Relaxed structures: Pm-3m MgPd(110) on R-3m B6O(10-11)

5 cells of MgPd(110) on 3 of B6O(10-11), with [1-1-1] along [1-210]; the film is strained by +4.4% and −3.4% in the plane and +0.6% along its normal. The learned potential PET-MAD placed the film on the substrate, for up to three pairs of terminations. DFT then relaxed up to 6 Å on each side of the interface, with the rest of the substrate held and the rest of the film rigid, and the same atoms of each slab alone.

The interface (144 B, 30 Mg, 24 O and 30 Pd atoms), relaxed in r2SCAN+rVV10:
228
Lattice="-2.8132 4.5773 0 -9.7649 -9.1546 0 0 0 43.2" pbc="T T F"
O -11.926 -4.178 7.034
O -6.795 -4.178 7.034
O -4.478 0.4 7.034
B -9.835 -6.045 7.346
B -8.886 -2.31 7.339
B -3.755 -2.31 7.339
B -7.518 -1.468 7.346
B -2.387 -1.468 7.346
B -1.438 2.268 7.339
B -9.738 -7.734 7.753
B -11.298 -5.198 7.752
B -6.167 -5.198 7.752
B -7.421 -3.157 7.753
B -3.85 -0.62 7.752
B -5.104 1.421 7.753
B -7.118 -6.476 8.65
B -8.778 -6.448 8.638
B -9.718 -4.92 8.638
B -8.993 -3.427 8.649
B -3.862 -3.427 8.649
B -6.461 -1.87 8.638
B -4.801 -1.899 8.65
B -7.401 -0.343 8.638
B -2.271 -0.343 8.638
B -1.545 1.151 8.649
B -4.144 2.707 8.638
B -2.483 2.679 8.65
B -9.788 -7.677 9.523
B -11.271 -5.266 9.524
B -6.14 -5.266 9.524
B -7.471 -3.1 9.523
B -3.823 -0.689 9.524
B -5.154 1.477 9.523
B -9.775 -6.008 10.043
B -7.457 -1.43 10.043
B -2.327 -1.43 10.043
B -8.978 -2.364 10.079
B -3.848 -2.364 10.079
B -1.53 2.213 10.079
O -11.898 -4.16 10.291
O -6.768 -4.16 10.291
O -4.45 0.417 10.291
O -9.133 -5.613 11.332
O -6.816 -1.036 11.332
O -1.685 -1.036 11.332
B -9.72 -2.821 11.526
B -4.589 -2.82 11.526
B -2.272 1.757 11.526
B -11.259 -3.767 11.568
B -6.129 -3.767 11.568
B -3.811 0.811 11.568
B -8.424 -6.673 12.101
B -9.759 -4.502 12.101
B -6.107 -2.096 12.101
B -7.441 0.076 12.101
B -2.311 0.076 12.101
B -3.79 2.481 12.101
B -9.417 -7.896 12.987
B -6.906 -6.353 12.968
B -11.298 -4.835 12.987
B -6.168 -4.835 12.987
B -8.787 -3.292 12.968
B -7.1 -3.319 12.987
B -3.657 -3.292 12.968
B -4.589 -1.776 12.968
B -3.85 -0.258 12.987
B -4.783 1.258 12.987
B -1.34 1.285 12.968
B -2.272 2.802 12.968
B -8.446 -6.687 13.854
B -9.781 -4.515 13.854
B -6.129 -2.11 13.854
B -7.463 0.062 13.854
B -2.333 0.062 13.854
B -3.811 2.468 13.854
B -11.298 -3.791 14.428
B -6.168 -3.791 14.428
B -9.759 -2.844 14.387
B -4.628 -2.845 14.387
B -3.85 0.787 14.428
B -2.311 1.733 14.387
O -9.071 -5.575 14.622
O -6.754 -0.998 14.622
O -1.624 -0.998 14.622
O -9.133 -2.46 15.682
O -4.003 -2.46 15.682
O -1.685 2.117 15.682
B -8.446 -5.191 15.918
B -12.037 -4.245 15.876
B -6.906 -4.245 15.876
B -6.129 -0.613 15.918
B -0.998 -0.613 15.918
B -4.589 0.333 15.876
B -6.946 -5.926 16.451
B -8.424 -3.52 16.451
B -4.628 -1.348 16.451
B -6.107 1.057 16.451
B -0.976 1.057 16.451
B -2.311 3.229 16.451
B -9.224 -7.777 17.318
B -8.485 -6.26 17.337
B -11.105 -4.716 17.318
B -9.417 -4.743 17.337
B -5.974 -4.716 17.318
B -6.906 -3.2 17.318
B -6.168 -1.682 17.337
B -7.1 -0.166 17.337
B -1.969 -0.166 17.337
B -3.657 -0.139 17.318
B -4.589 1.377 17.318
B -3.85 2.895 17.337
B -6.967 -5.939 18.204
B -8.446 -3.534 18.204
B -4.65 -1.362 18.204
B -6.129 1.044 18.204
B -0.998 1.044 18.204
B -2.333 3.215 18.204
B -12.076 -4.269 18.737
B -6.946 -4.269 18.737
B -4.628 0.309 18.737
B -8.485 -5.215 18.778
B -6.168 -0.637 18.778
B -1.037 -0.637 18.778
O -9.071 -2.422 18.973
O -3.941 -2.422 18.973
O -1.624 2.155 18.973
O -11.445 -3.888 20.029
O -6.322 -3.879 20.029
O -3.992 0.699 20.009
B -9.218 -5.667 20.238
B -6.909 -1.089 20.232
B -1.771 -1.089 20.224
B -10.759 -6.618 20.267
B -8.45 -2.039 20.273
B -3.315 -2.038 20.26
B -9.261 -7.357 20.794
B -10.742 -4.951 20.8
B -5.613 -4.939 20.793
B -6.947 -2.768 20.799
B -3.291 -0.366 20.771
B -4.624 1.807 20.771
B -6.606 -6.161 21.698
B -8.287 -6.147 21.69
B -9.216 -4.627 21.688
B -8.492 -3.102 21.698
B -3.354 -3.108 21.668
B -5.971 -1.551 21.683
B -4.287 -1.592 21.68
B -6.895 -0.038 21.664
B -1.771 -0.042 21.659
B -1.046 1.465 21.675
B -3.65 3.018 21.672
B -1.968 2.974 21.693
B -9.286 -7.397 22.531
B -10.751 -4.955 22.545
B -5.608 -4.911 22.531
B -6.956 -2.776 22.544
B -3.309 -0.344 22.495
B -4.629 1.771 22.495
B -10.745 -6.636 23.123
B -9.262 -5.72 23.107
B -8.438 -2.008 23.101
B -3.278 -2.021 23.064
B -6.957 -1.092 23.128
B -1.842 -1.127 23.071
O -3.966 0.715 23.201
O -11.47 -3.914 23.295
O -6.234 -3.815 23.294
Mg -5.204 -2.316 24.657
Mg -2.746 3.746 24.655
Mg -6.917 -4.805 24.912
Mg -10.802 -2.922 24.918
Pd -6.631 -0.083 25.108
Mg -3.977 0.712 25.112
Pd -1.318 1.514 25.102
Pd -9.537 -5.287 25.213
Pd -8.181 -2.437 25.21
Pd -2.571 -1.576 25.154
Pd -11.632 -4.341 27.172
Pd -6.061 -3.403 27.17
Pd -4.656 -0.746 27.232
Pd -3.275 2.163 27.23
Mg -10.22 -6.635 27.342
Pd -7.439 -6.159 27.271
Mg -8.845 -3.87 27.328
Mg -3.245 -3.007 27.283
Mg -7.47 -1.108 27.343
Mg -1.873 -0.153 27.28
Mg -3.962 0.706 29.439
Mg -8.135 -7.547 29.468
Pd -9.528 -5.25 29.521
Mg -6.74 -4.774 29.467
Pd -8.157 -2.494 29.522
Mg -5.346 -2.057 29.473
Pd -2.554 -1.582 29.488
Pd -6.743 0.242 29.516
Pd -1.179 1.168 29.516
Mg -2.577 3.467 29.473
Mg -10.233 -6.619 31.716
Pd -7.437 -6.161 31.716
Pd -11.64 -4.33 31.716
Mg -8.843 -3.872 31.716
Pd -6.046 -3.414 31.716
Mg -3.249 -2.957 31.716
Mg -7.453 -1.126 31.716
Pd -4.656 -0.668 31.716
Mg -1.859 -0.21 31.716
Pd -3.265 2.078 31.716
Mg -8.134 -7.531 33.916
Pd -9.544 -5.244 33.944
Mg -6.744 -4.784 33.916
Pd -8.153 -2.497 33.944
Mg -5.354 -2.038 33.916
Pd -2.56 -1.582 33.944
Pd -6.763 0.249 33.944
Mg -3.963 0.708 33.916
Pd -1.169 1.165 33.944
Mg -2.573 3.455 33.916
Pd -7.447 -6.154 36.026
Pd -11.65 -4.323 36.026
Pd -6.056 -3.407 36.026
Pd -4.666 -0.661 36.026
Pd -3.276 2.086 36.026
Mg -10.243 -6.61 36.218
Mg -8.853 -3.863 36.218
Mg -3.259 -2.948 36.218
Mg -7.463 -1.117 36.218
Mg -1.869 -0.202 36.218

The strained slab of Pm-3m MgPd(110) alone (30 Mg and 30 Pd atoms), relaxed in r2SCAN+rVV10:
60
Lattice="-2.8132 4.5773 0 -9.7649 -9.1546 0 0 0 25.6" pbc="T T F"
Mg -8.146 -7.526 7.144
Mg -6.755 -4.78 7.144
Mg -5.367 -2.033 7.144
Mg -3.975 0.712 7.145
Mg -2.585 3.459 7.144
Pd -9.552 -5.238 7.385
Pd -8.162 -2.492 7.385
Pd -2.569 -1.577 7.385
Pd -6.772 0.256 7.386
Pd -1.177 1.171 7.385
Pd -7.443 -6.158 9.427
Pd -11.646 -4.327 9.427
Pd -6.053 -3.412 9.428
Pd -4.662 -0.665 9.428
Pd -3.272 2.081 9.428
Mg -10.239 -6.616 9.49
Mg -8.849 -3.869 9.49
Mg -3.255 -2.954 9.49
Mg -7.458 -1.123 9.489
Mg -1.864 -0.208 9.489
Mg -8.133 -7.534 11.667
Pd -9.539 -5.245 11.705
Mg -6.742 -4.788 11.667
Pd -8.149 -2.499 11.705
Mg -5.352 -2.041 11.667
Pd -2.554 -1.584 11.705
Pd -6.758 0.247 11.705
Mg -3.961 0.705 11.667
Pd -1.164 1.163 11.705
Mg -2.571 3.452 11.667
Mg -10.229 -6.622 13.914
Pd -7.432 -6.164 13.914
Pd -11.636 -4.333 13.914
Mg -8.839 -3.875 13.914
Pd -6.042 -3.418 13.914
Mg -3.245 -2.96 13.914
Mg -7.448 -1.129 13.914
Pd -4.651 -0.671 13.914
Mg -1.855 -0.214 13.914
Pd -3.261 2.075 13.914
Mg -8.13 -7.534 16.115
Pd -9.539 -5.247 16.142
Mg -6.74 -4.788 16.115
Pd -8.149 -2.501 16.142
Mg -5.349 -2.041 16.115
Pd -2.555 -1.585 16.142
Pd -6.759 0.246 16.142
Mg -3.959 0.705 16.115
Pd -1.165 1.161 16.142
Mg -2.569 3.452 16.115
Pd -7.442 -6.157 18.224
Pd -11.646 -4.326 18.224
Pd -6.052 -3.41 18.224
Pd -4.662 -0.664 18.224
Pd -3.271 2.082 18.224
Mg -10.239 -6.613 18.416
Mg -8.848 -3.867 18.416
Mg -3.255 -2.951 18.416
Mg -7.458 -1.12 18.416
Mg -1.864 -0.205 18.416
